Relaxed structures from a DFT study of an O vacancy near the interface of amorphous HfO2 on amorphous InGa3Zn2O8

They can include metastable forms and reference structures, such as a clean host or a free molecule. Learned potentials proposed many of the starting structures, and made any amorphous part.

A periodic cell (Ga30Hf40In10O159Zn20), relaxed in r2SCAN:
259
Lattice="11 0 0 0 11 0 0 0 25.96" pbc="T T T"
O 6.279 8.387 0.012
Ga 0.85 4.871 0.226
O 0.57 1.322 0.389
Ga 1.796 9.324 0.534
O 4.271 0.004 0.662
O 4.475 5.743 0.734
O 0.708 7.867 0.665
O 3.452 8.464 0.919
Zn 4.735 1.909 0.964
O 10.202 5.773 0.96
In 9.64 2.504 1.109
O 7.695 9.882 1.398
O 7.234 5.929 1.701
Zn 7.239 0.829 1.758
O 1.759 5.477 1.764
Zn 7.095 7.957 1.792
In 9.784 9.911 1.863
O 0.979 10.325 1.915
Zn 5.651 4.668 2.025
Ga 1.344 1.305 2.123
O 6.176 2.7 2.078
Ga 4.487 9.763 2.079
O 3.101 2.047 2.155
Ga 0.299 6.838 2.279
O 9.407 7.843 2.324
O 0.441 2.997 2.414
O 9.261 0.933 2.511
In 3.342 6.803 2.476
Ga 8.872 5.33 2.567
Zn 2.677 3.87 2.668
O 5.19 8.062 2.849
O 5.762 0.07 2.982
O 1.567 7.857 3.178
Zn 7.645 3.179 3.304
O 4.247 4.949 3.367
O 3.3 10.159 3.438
O 10.535 5.664 3.563
Zn 4.014 0.997 3.667
Ga 1.452 9.672 3.747
Ga 0.282 4.047 3.954
O 1.174 0.774 4.053
O 10.313 9.725 4.065
O 8.138 6.111 4.221
In 9.102 7.968 4.459
Ga 6.758 10.632 4.462
In 10.085 0.849 4.553
O 1.99 4.204 4.58
O 7.109 8.851 4.609
Ga 5.455 7.856 4.685
O 6.708 3.548 4.949
O 3.421 6.897 4.859
O 8.069 0.828 5.037
O 10.238 2.993 5.046
Ga 3.538 5.056 5.167
O 3.731 1.943 5.252
Ga 7.241 5.184 5.502
O 1.639 9.347 5.611
O 5.868 6.389 5.681
O 5.859 0.188 5.973
In 1.946 1.249 6.023
Zn 5.175 2.874 6.051
Ga 2.752 8.025 6.129
O 4.586 8.655 6.333
O 9.751 7.902 6.436
O 10.872 0.368 6.598
Zn 0.003 9.351 6.666
Ga 7.445 1.011 6.792
Ga 10.471 3.401 6.826
O 4.167 4.484 6.812
Ga 4.742 10.338 7.121
O 7.95 5.182 7.228
O 1.129 2.717 7.282
O 10.551 5.162 7.278
O 3.051 0.009 7.409
Zn 5.681 7.195 7.39
O 6.354 2.309 7.526
O 9.153 2.32 7.619
Ga 9.137 6.609 7.599
O 2.05 7.424 7.714
O 8.356 10.732 7.833
Ga 9.96 0.634 8.244
O 7.416 7.63 8.219
Zn 0.934 5.882 8.29
In 7.721 3.589 8.649
O 5.807 10.396 8.604
Ga 4.25 4.638 8.744
O 0.395 9.816 8.666
O 4.564 6.626 8.865
Ga 7.464 9.395 8.871
Ga 2.202 10.323 8.903
Zn 1.783 2.656 9.014
Zn 5.469 1.537 9.15
O 3.791 2.857 9.143
O 10.207 6.897 9.205
Ga 2.871 7.374 9.447
O 6.045 4.604 9.569
O 2.376 5.459 9.596
O 3.483 9.164 9.563
O 1.954 0.772 9.966
Ga 10.732 8.685 10.019
O 9.923 1 10.079
O 7.184 2.031 10.063
In 6.335 6.627 10.183
O 8.958 9.308 10.151
O 8.875 4.152 10.434
O 6.435 8.819 10.485
O 1.355 7.841 10.599
Ga 9.563 5.865 10.671
Ga 4.879 9.884 10.673
O 4.847 0.705 10.762
O 1.142 3.137 10.754
Ga 8.301 0.919 11.017
Zn 0.515 0.449 11.167
In 3.324 1.994 11.204
O 8.151 6.841 11.19
Ga 1.851 4.803 11.405
Zn 7.208 3.465 11.521
O 3.548 4.024 11.685
O 10.986 5.323 11.681
Ga 7.961 8.788 11.7
O 5.077 6.691 11.853
O 0.106 9.611 11.867
In 10.265 3.137 12.006
O 7.692 10.668 12.218
O 4.527 9.38 12.391
O 8.331 2.102 12.498
Ga 4.732 5.072 12.521
Ga 1.148 8.048 12.495
O 10.974 1.298 12.835
O 2.117 6.33 12.821
O 2.805 0.941 12.922
O 6.236 4.127 12.959
Zn 5.69 8.057 13.194
O 1.294 3.729 13.329
O 10.592 7.414 13.397
O 7.594 8.229 13.39
Zn 10.372 10.406 13.474
Zn 3.466 10.228 13.639
O 9.713 4.197 13.8
Hf 0.251 5.526 13.861
Hf 7.414 0.806 14.087
Hf 1.562 1.953 14.101
O 2.115 8.628 14.063
O 4.3 5.251 14.368
Zn 8.923 7.45 14.546
O 5.727 2.026 14.697
Hf 3.178 6.929 14.713
O 8.922 10.678 14.74
Hf 5.74 4.02 15.031
O 4.915 7.953 14.972
O 0.526 10.793 15.062
O 8.467 2.139 15.338
O 6.124 10.62 15.28
O 1.655 5.677 15.365
O 3.032 2.454 15.496
O 3.306 10.587 15.534
O 7.325 5.073 15.573
O 10.065 5.965 15.603
O 0.4 2.195 15.762
Hf 9.127 4.096 15.795
Hf 9.938 0.853 16.115
Hf 4.601 1.003 16.114
O 7.942 7.894 16.164
Hf 1.569 9.468 16.154
Hf 6.159 8.868 16.436
O 2.694 7.676 16.606
O 10.987 8.123 16.705
O 5.408 3.933 17.016
O 10.946 4.129 17.049
Hf 1.822 3.004 17.15
Hf 0.675 6.219 17.076
O 5.461 7.183 17.547
O 10.105 10.393 17.516
O 5.937 1.203 17.625
O 8.428 4.276 17.703
Hf 9.127 8.504 17.749
Hf 6.838 5.632 17.796
O 9.503 1.835 17.897
O 3.486 1.886 17.892
O 7.481 9.703 17.917
O 2.15 10.112 17.893
O 2.171 4.84 18.016
O 4.938 9.706 17.951
Hf 3.672 8.086 18.44
O 1.032 1.808 18.564
O 8.221 6.852 18.682
Hf 5.268 2.849 18.802
Hf 10.039 3.65 18.893
O 10.735 5.774 18.899
O 1.639 7.525 18.987
Hf 6.384 10.935 19.233
Hf 10.043 0.422 19.274
Hf 2.648 0.518 19.321
O 6.045 4.786 19.407
O 10.12 8.445 19.552
O 3.821 6.471 19.686
O 6.898 2.103 19.811
Hf 1.76 5.633 19.922
O 4.604 0.935 20.002
O 3.23 9.419 20.105
O 8.333 10.812 20.139
O 8.821 4.523 20.241
O 0.761 10.791 20.167
O 0.699 3.92 20.33
O 4.168 3.447 20.428
Hf 9.445 6.497 20.437
O 9.832 2.091 20.487
Hf 0.954 8.779 20.519
O 6.121 9.751 20.966
O 2.33 1.625 21.142
Hf 4.723 5.326 21.175
Hf 7.614 3.25 21.3
O 0.39 6.797 21.266
O 8.047 7.694 21.322
Hf 0.53 2.324 21.554
O 2.635 5.594 21.748
Hf 8.091 9.634 21.83
Hf 4.342 9.043 21.873
O 10.244 9.52 21.925
Hf 4.186 2.01 21.995
O 6.62 4.893 21.978
O 5.287 7.18 22.03
O 2.254 8.441 22.172
O 9.124 5.686 22.439
O 6.205 2.131 22.512
O 4.182 10.963 22.523
O 4.214 3.973 22.891
Hf 7.237 6.663 22.934
O 8.661 2.833 22.988
Hf 1.597 6.755 23.081
O 0.407 0.948 23.245
O 0.437 3.497 23.153
O 7.248 8.68 23.534
O 8.653 10.77 23.526
Hf 10.645 10.16 23.751
Hf 9.616 4.415 23.925
O 0.231 8.183 23.916
O 3.136 1.721 24.036
O 4.268 8.923 24.022
Hf 7.08 2.166 24.412
O 3.096 6.362 24.394
O 0.297 5.786 24.532
O 5.795 5.949 24.48
Hf 3.893 10.864 24.556
O 6.049 0.278 24.674
Hf 1.23 2.191 24.688
O 8.504 6.452 24.701
Hf 4.11 4.477 24.772
O 1.893 10.278 24.943
O 8.039 3.848 25.179
Hf 7.488 9.955 25.184
O 5.396 2.991 25.363
Hf 4.625 7.449 25.357
Hf 10.172 7.365 25.413
O 2.308 3.832 25.498
O 10.661 3.495 25.551
O 9.612 9.412 25.552
Zn 7.197 5.453 25.809
O 8.14 1.198 25.93

A periodic cell (Ga30Hf40In10O159Zn20, charge +2), relaxed in r2SCAN:
259
Lattice="11 0 0 0 11 0 0 0 25.96" pbc="T T T"
O 6.256 8.443 0.049
Ga 0.904 4.847 0.114
O 0.744 1.341 0.374
Ga 1.77 9.39 0.533
O 4.266 0.026 0.671
O 4.595 5.807 0.826
In 9.871 2.25 0.912
O 10.27 5.881 0.937
O 0.403 8.155 0.885
O 3.402 8.481 0.918
Zn 4.75 1.905 0.959
O 7.738 10.048 1.298
Zn 7.308 0.893 1.64
O 1.85 5.486 1.63
O 7.429 5.287 1.694
Zn 6.984 8.268 1.843
In 9.808 9.812 1.783
O 1.027 10.402 1.953
O 6.297 2.575 2.127
Zn 5.707 4.572 2.105
Ga 4.429 9.81 2.087
Ga 1.406 1.327 2.177
O 3.15 2.076 2.213
Ga 0.55 6.743 2.221
O 0.402 3.022 2.386
O 8.825 7.811 2.372
O 9.289 0.978 2.465
Ga 8.906 5.903 2.526
In 3.485 6.788 2.46
Zn 2.683 3.896 2.676
O 5.221 8.123 2.878
O 5.726 0.072 3.018
O 1.694 7.832 3.148
O 4.276 4.916 3.398
O 10.559 5.746 3.482
O 3.293 10.173 3.492
Ga 1.464 9.648 3.724
Zn 3.98 0.999 3.768
Zn 7.002 2.438 3.863
Ga 0.217 4.074 3.935
O 10.225 9.667 3.922
O 1.13 0.794 4.074
O 8.178 6.068 4.309
In 10.035 0.84 4.5
O 1.933 4.324 4.505
Ga 6.647 10.602 4.515
In 8.983 8.025 4.568
O 7.032 8.862 4.741
Ga 5.368 7.855 4.75
O 7.931 0.965 4.939
O 3.465 6.933 4.858
O 10.14 3.03 4.998
O 6.447 3.591 5.171
Ga 3.51 5.079 5.179
O 3.62 1.984 5.31
Ga 7.204 5.179 5.549
O 1.564 9.303 5.57
O 5.857 6.401 5.726
O 5.801 0.237 6.008
In 1.852 1.198 6.059
Ga 2.724 8.035 6.143
Zn 4.927 2.901 6.337
O 4.54 8.676 6.371
O 10.765 0.317 6.524
O 9.725 7.903 6.475
Zn 0.008 9.306 6.735
Ga 7.394 1.069 6.832
Ga 10.369 3.409 6.804
O 3.989 4.565 6.88
Ga 4.705 10.349 7.174
O 0.982 2.644 7.297
O 7.938 5.16 7.256
O 10.527 5.16 7.264
Zn 5.647 7.186 7.441
O 2.985 10.971 7.399
O 9.033 2.293 7.549
O 6.269 2.308 7.604
Ga 9.1 6.604 7.637
O 2.001 7.444 7.715
O 8.303 10.715 7.761
Ga 9.902 0.618 8.206
O 7.399 7.625 8.219
Zn 0.903 5.875 8.297
O 5.789 10.409 8.629
In 7.655 3.604 8.693
O 0.358 9.83 8.664
Ga 4.147 4.678 8.84
O 4.523 6.662 8.909
Ga 7.434 9.391 8.87
Ga 2.17 10.327 8.934
Zn 1.724 2.669 9.004
O 3.729 2.858 9.115
Zn 5.434 1.542 9.223
O 10.191 6.894 9.214
Ga 2.832 7.397 9.458
O 5.975 4.622 9.581
O 2.349 5.466 9.601
O 3.46 9.181 9.566
O 1.904 0.786 9.959
O 9.885 1.006 10.028
Ga 10.696 8.691 10.031
O 7.155 2.044 10.095
O 8.924 9.328 10.132
In 6.301 6.626 10.226
O 8.846 4.162 10.433
O 6.407 8.815 10.487
O 1.329 7.85 10.597
Ga 9.542 5.869 10.691
Ga 4.855 9.881 10.697
O 4.789 0.701 10.792
O 1.125 3.146 10.755
Ga 8.29 0.923 11.017
Zn 0.459 0.449 11.147
In 3.261 2 11.207
O 8.136 6.86 11.191
Ga 1.834 4.802 11.436
Zn 7.219 3.466 11.564
O 3.552 4.033 11.645
O 10.961 5.32 11.691
Ga 7.936 8.802 11.702
O 5.05 6.684 11.889
O 0.067 9.602 11.853
In 10.258 3.146 12.024
O 7.662 10.675 12.207
O 4.503 9.36 12.402
O 8.342 2.097 12.499
Ga 4.719 5.054 12.541
Ga 1.13 8.04 12.499
O 10.957 1.292 12.817
O 2.103 6.322 12.815
O 2.779 0.927 12.92
O 6.246 4.148 12.978
Zn 5.683 8.054 13.204
O 1.292 3.723 13.313
O 10.581 7.404 13.405
O 7.586 8.24 13.397
Zn 10.365 10.402 13.469
Zn 3.439 10.222 13.635
O 9.709 4.191 13.82
Hf 0.246 5.519 13.878
Hf 7.402 0.802 14.084
Hf 1.54 1.936 14.099
O 2.095 8.615 14.064
O 4.296 5.226 14.385
Zn 8.917 7.433 14.536
O 5.715 2.029 14.699
Hf 3.18 6.919 14.708
O 8.916 10.67 14.725
Hf 5.764 4.02 15.042
O 4.919 7.932 14.981
O 0.545 10.821 15.041
O 8.447 2.132 15.334
O 6.116 10.611 15.255
O 1.668 5.658 15.365
O 3.009 2.417 15.495
O 3.299 10.56 15.533
O 7.359 5.056 15.606
O 10.086 5.941 15.625
O 0.36 2.234 15.741
Hf 9.16 4.065 15.822
Hf 9.935 0.852 16.088
Hf 4.597 0.977 16.098
Hf 1.56 9.465 16.146
O 7.955 7.852 16.168
Hf 6.179 8.859 16.407
O 2.697 7.667 16.599
O -0.001 8.106 16.698
O 5.419 3.974 17.031
Hf 1.833 2.994 17.143
O 10.982 4.129 17.079
Hf 0.707 6.211 17.079
O 10.149 10.382 17.476
O 5.96 1.219 17.586
O 5.495 7.196 17.559
O 8.463 4.28 17.743
Hf 9.151 8.493 17.727
Hf 6.877 5.64 17.789
O 9.532 1.842 17.864
O 3.509 1.875 17.883
O 4.954 9.728 17.903
O 7.515 9.713 17.864
O 2.157 10.072 17.902
O 2.212 4.821 18.017
Hf 3.704 8.087 18.414
O 1.058 1.772 18.557
O 8.265 6.854 18.694
Hf 5.292 2.849 18.769
Hf 10.076 3.656 18.902
O 10.784 5.77 18.923
O 1.68 7.51 18.989
Hf 10.093 0.421 19.221
Hf 6.425 10.941 19.17
Hf 2.697 0.49 19.293
O 6.127 4.763 19.43
O 10.161 8.444 19.536
O 3.868 6.463 19.668
O 6.933 2.098 19.765
Hf 1.813 5.617 19.915
O 4.652 0.932 19.982
O 3.283 9.42 20.087
O 8.377 10.806 20.09
O 0.789 10.802 20.187
O 0.766 3.893 20.327
O 8.911 4.547 20.314
O 9.878 2.083 20.428
O 4.207 3.446 20.413
Hf 9.493 6.527 20.443
Hf 0.996 8.778 20.491
O 6.15 9.732 20.879
O 2.401 1.576 21.124
Hf 4.78 5.328 21.142
Hf 7.616 3.272 21.229
O 0.437 6.799 21.283
O 8.063 7.686 21.326
Hf 0.593 2.255 21.475
O 2.698 5.599 21.75
Hf 4.403 9.039 21.84
Hf 8.096 9.636 21.759
Hf 4.25 1.986 21.943
O 10.273 9.455 21.914
O 6.666 4.913 21.993
O 5.307 7.171 22.025
O 2.311 8.452 22.146
O 6.257 2.138 22.487
O 4.286 10.949 22.52
O 9.161 5.775 22.555
O 8.744 2.77 22.855
O 4.277 3.951 22.885
Hf 7.236 6.695 22.951
O 0.563 3.443 23.095
Hf 1.671 6.78 23.054
O 0.449 0.927 23.215
O 7.108 8.757 23.439
O 8.665 10.756 23.452
Hf 10.667 10.152 23.696
Hf 9.73 4.302 23.754
O 3.234 1.708 23.999
O 0.374 8.224 23.98
O 4.276 8.908 24.024
Hf 7.126 2.235 24.35
O 3.11 6.341 24.449
O 0.318 5.792 24.494
O 5.797 5.963 24.502
Hf 3.963 10.844 24.541
Hf 1.361 2.154 24.608
O 6.099 0.34 24.721
Hf 4.18 4.481 24.731
O 8.379 6.809 24.807
O 8.071 3.979 24.918
O 1.943 10.327 24.945
Hf 7.509 9.943 25.073
Hf 10.188 7.365 25.348
O 5.465 3.032 25.438
Hf 4.632 7.456 25.372
O 10.703 3.5 25.487
O 2.374 3.809 25.456
O 9.607 9.459 25.483
O 8.275 1.322 25.817
Zn 7.271 5.499 25.782

A periodic cell (Ga30Hf40In10O159Zn20), relaxed in r2SCAN:
259
Lattice="11 0 0 0 11 0 0 0 25.96" pbc="T T T"
O 6.266 8.406 0.016
Ga 0.853 4.831 0.192
O 0.646 1.336 0.393
Ga 1.8 9.357 0.546
O 4.507 5.745 0.733
O 4.245 10.991 0.653
O 0.532 8.033 0.81
O 3.438 8.453 0.904
Zn 4.727 1.891 0.951
O 10.241 5.835 0.972
In 9.568 2.65 1.239
O 7.699 9.952 1.349
Zn 7.288 0.864 1.745
O 1.826 5.488 1.678
O 7.187 5.842 1.719
Zn 7.059 8.011 1.793
In 9.797 9.846 1.816
O 1.033 10.354 1.941
Zn 5.644 4.59 2.023
Ga 1.345 1.317 2.128
O 6.159 2.659 2.088
Ga 4.491 9.777 2.079
O 3.112 2.045 2.165
Ga 0.522 6.767 2.264
O 0.502 3.059 2.422
O 9.02 7.781 2.356
O 9.368 0.868 2.471
Ga 8.908 5.76 2.523
In 3.463 6.778 2.452
Zn 2.654 3.852 2.7
O 5.223 8.078 2.852
O 5.771 0.069 2.968
Zn 7.693 3.209 3.25
O 1.709 7.84 3.167
O 4.246 4.924 3.371
O 10.592 5.757 3.539
O 3.343 10.161 3.475
Zn 4.041 1.017 3.665
Ga 1.5 9.66 3.732
Ga 0.248 4.091 3.964
O 10.331 9.64 3.978
O 1.18 0.774 4.067
O 8.213 6.092 4.298
In 10.095 0.812 4.515
In 9.039 8.022 4.526
Ga 6.735 10.649 4.464
O 1.96 4.282 4.587
Ga 5.431 7.853 4.71
O 7.066 8.873 4.689
O 6.739 3.539 4.904
O 3.49 6.904 4.879
O 8.094 0.785 5.038
O 10.228 3 5.031
O 3.716 1.995 5.228
Ga 3.544 5.053 5.175
Ga 7.254 5.157 5.515
O 1.634 9.315 5.593
O 5.907 6.388 5.688
O 5.842 0.24 5.967
In 1.95 1.256 6.016
Zn 5.2 2.864 6.027
Ga 2.766 8.021 6.135
O 4.59 8.661 6.36
O 9.746 7.919 6.474
O 10.867 0.344 6.577
Zn 0.035 9.332 6.692
Ga 7.468 1.023 6.787
Ga 10.464 3.395 6.814
O 4.191 4.479 6.809
Ga 4.752 10.353 7.117
O 7.954 5.169 7.246
O 1.116 2.704 7.282
O 10.553 5.157 7.272
O 3.049 0.007 7.394
Zn 5.691 7.185 7.395
O 6.367 2.321 7.518
O 9.15 2.306 7.604
Ga 9.137 6.601 7.611
O 2.048 7.42 7.713
O 8.355 10.728 7.832
Ga 9.966 0.621 8.231
O 7.421 7.621 8.23
Zn 0.934 5.872 8.293
O 5.813 10.402 8.601
In 7.729 3.583 8.658
Ga 4.261 4.631 8.742
O 0.406 9.815 8.67
O 4.566 6.617 8.865
Ga 7.469 9.392 8.87
Ga 2.215 10.325 8.9
Zn 1.785 2.657 9.011
Zn 5.476 1.536 9.142
O 3.795 2.853 9.137
O 10.215 6.888 9.211
Ga 2.874 7.368 9.445
O 6.048 4.597 9.579
O 2.376 5.455 9.595
O 3.49 9.16 9.558
O 1.961 0.772 9.961
Ga 10.739 8.681 10.023
O 9.928 0.992 10.065
O 7.189 2.024 10.059
O 8.964 9.301 10.149
In 6.337 6.623 10.185
O 8.882 4.146 10.437
O 6.438 8.818 10.481
O 1.362 7.836 10.6
O 1.143 3.134 10.75
Ga 9.566 5.861 10.677
Ga 4.884 9.884 10.671
O 4.852 0.705 10.757
Ga 8.31 0.913 11.011
Zn 0.518 0.445 11.158
In 3.328 1.992 11.202
O 8.153 6.837 11.193
Ga 1.853 4.798 11.403
Zn 7.207 3.457 11.519
O 3.55 4.02 11.683
O 10.989 5.319 11.683
Ga 7.965 8.784 11.699
O 5.076 6.689 11.852
O 0.11 9.606 11.864
In 10.266 3.135 12.007
O 7.698 10.663 12.212
O 4.533 9.38 12.388
O 8.332 2.096 12.492
Ga 4.734 5.068 12.52
Ga 1.151 8.04 12.495
O 10.971 1.291 12.824
O 2.121 6.323 12.822
O 2.801 0.933 12.915
O 6.242 4.128 12.956
Zn 5.692 8.055 13.192
O 1.292 3.72 13.325
O 10.595 7.407 13.396
O 7.597 8.226 13.389
Zn 10.373 10.404 13.467
Zn 3.465 10.222 13.633
O 9.712 4.193 13.801
Hf 0.254 5.519 13.863
Hf 7.412 0.8 14.081
Hf 1.555 1.94 14.097
O 2.116 8.622 14.061
O 4.306 5.244 14.368
Zn 8.925 7.44 14.544
O 5.722 2.022 14.689
Hf 3.18 6.922 14.711
O 8.925 10.676 14.733
Hf 5.752 4.017 15.027
O 4.917 7.947 14.968
O 0.534 10.804 15.054
O 8.458 2.134 15.333
O 6.124 10.615 15.271
O 1.659 5.668 15.366
O 3.02 2.438 15.491
O 3.308 10.577 15.528
O 7.336 5.067 15.576
O 10.07 5.957 15.604
O 0.379 2.211 15.747
Hf 9.139 4.084 15.8
Hf 9.935 0.852 16.108
Hf 4.598 0.998 16.105
Hf 1.568 9.465 16.148
O 7.944 7.885 16.163
Hf 6.161 8.864 16.429
O 2.693 7.672 16.601
O 10.988 8.119 16.699
O 5.41 3.933 17.01
Hf 1.819 3.001 17.143
O 10.951 4.129 17.056
Hf 0.68 6.217 17.077
O 5.465 7.18 17.542
O 10.109 10.39 17.505
O 5.935 1.2 17.612
O 8.433 4.274 17.709
Hf 9.129 8.5 17.744
Hf 6.844 5.63 17.791
O 9.504 1.837 17.887
O 3.486 1.885 17.886
O 4.939 9.702 17.939
O 7.485 9.703 17.906
O 2.149 10.108 17.885
O 2.177 4.833 18.014
Hf 3.675 8.081 18.432
O 1.03 1.795 18.549
O 8.225 6.849 18.681
Hf 5.267 2.845 18.792
Hf 10.042 3.65 18.897
O 10.739 5.771 18.901
O 1.641 7.518 18.981
Hf 6.391 10.937 19.222
Hf 10.05 0.422 19.261
Hf 2.65 0.514 19.313
O 6.055 4.778 19.405
O 10.123 8.44 19.547
O 3.826 6.467 19.679
O 6.902 2.098 19.792
Hf 1.766 5.626 19.919
O 4.606 0.933 19.991
O 3.233 9.417 20.092
O 8.342 10.809 20.128
O 0.761 10.785 20.163
O 0.707 3.912 20.327
O 8.834 4.525 20.258
O 4.171 3.445 20.42
Hf 9.447 6.499 20.442
O 9.841 2.088 20.474
Hf 0.956 8.773 20.512
O 6.123 9.75 20.948
O 2.329 1.623 21.128
Hf 4.732 5.324 21.167
Hf 7.601 3.249 21.288
O 0.392 6.79 21.267
O 8.044 7.691 21.317
Hf 0.53 2.317 21.552
O 2.643 5.59 21.744
Hf 8.089 9.633 21.821
Hf 4.347 9.041 21.856
O 10.252 9.491 21.93
Hf 4.186 2.006 21.985
O 6.626 4.898 21.975
O 5.287 7.179 22.018
O 2.261 8.431 22.156
O 6.202 2.128 22.489
O 9.125 5.708 22.471
O 4.175 10.958 22.503
O 4.221 3.97 22.885
Hf 7.232 6.675 22.94
O 8.665 2.823 22.961
Hf 1.607 6.753 23.073
O 0.404 0.942 23.236
O 0.424 3.494 23.152
O 7.221 8.696 23.516
O 8.654 10.771 23.502
Hf 10.648 10.156 23.745
Hf 9.619 4.387 23.906
O 0.278 8.187 23.943
O 3.132 1.711 24.017
O 4.263 8.92 24.003
Hf 7.077 2.18 24.403
O 3.088 6.361 24.402
O 0.3 5.786 24.541
O 5.784 5.96 24.466
Hf 3.889 10.862 24.538
O 6.018 0.289 24.652
Hf 1.231 2.175 24.692
O 8.475 6.52 24.737
Hf 4.116 4.479 24.761
O 1.883 10.263 24.929
O 8.007 3.892 25.115
Hf 7.48 9.99 25.169
Hf 4.626 7.462 25.34
O 5.389 2.997 25.367
Hf 10.17 7.363 25.392
O 2.312 3.821 25.468
O 9.594 9.412 25.519
O 10.631 3.486 25.577
Zn 7.175 5.47 25.81
O 8.127 1.219 25.88
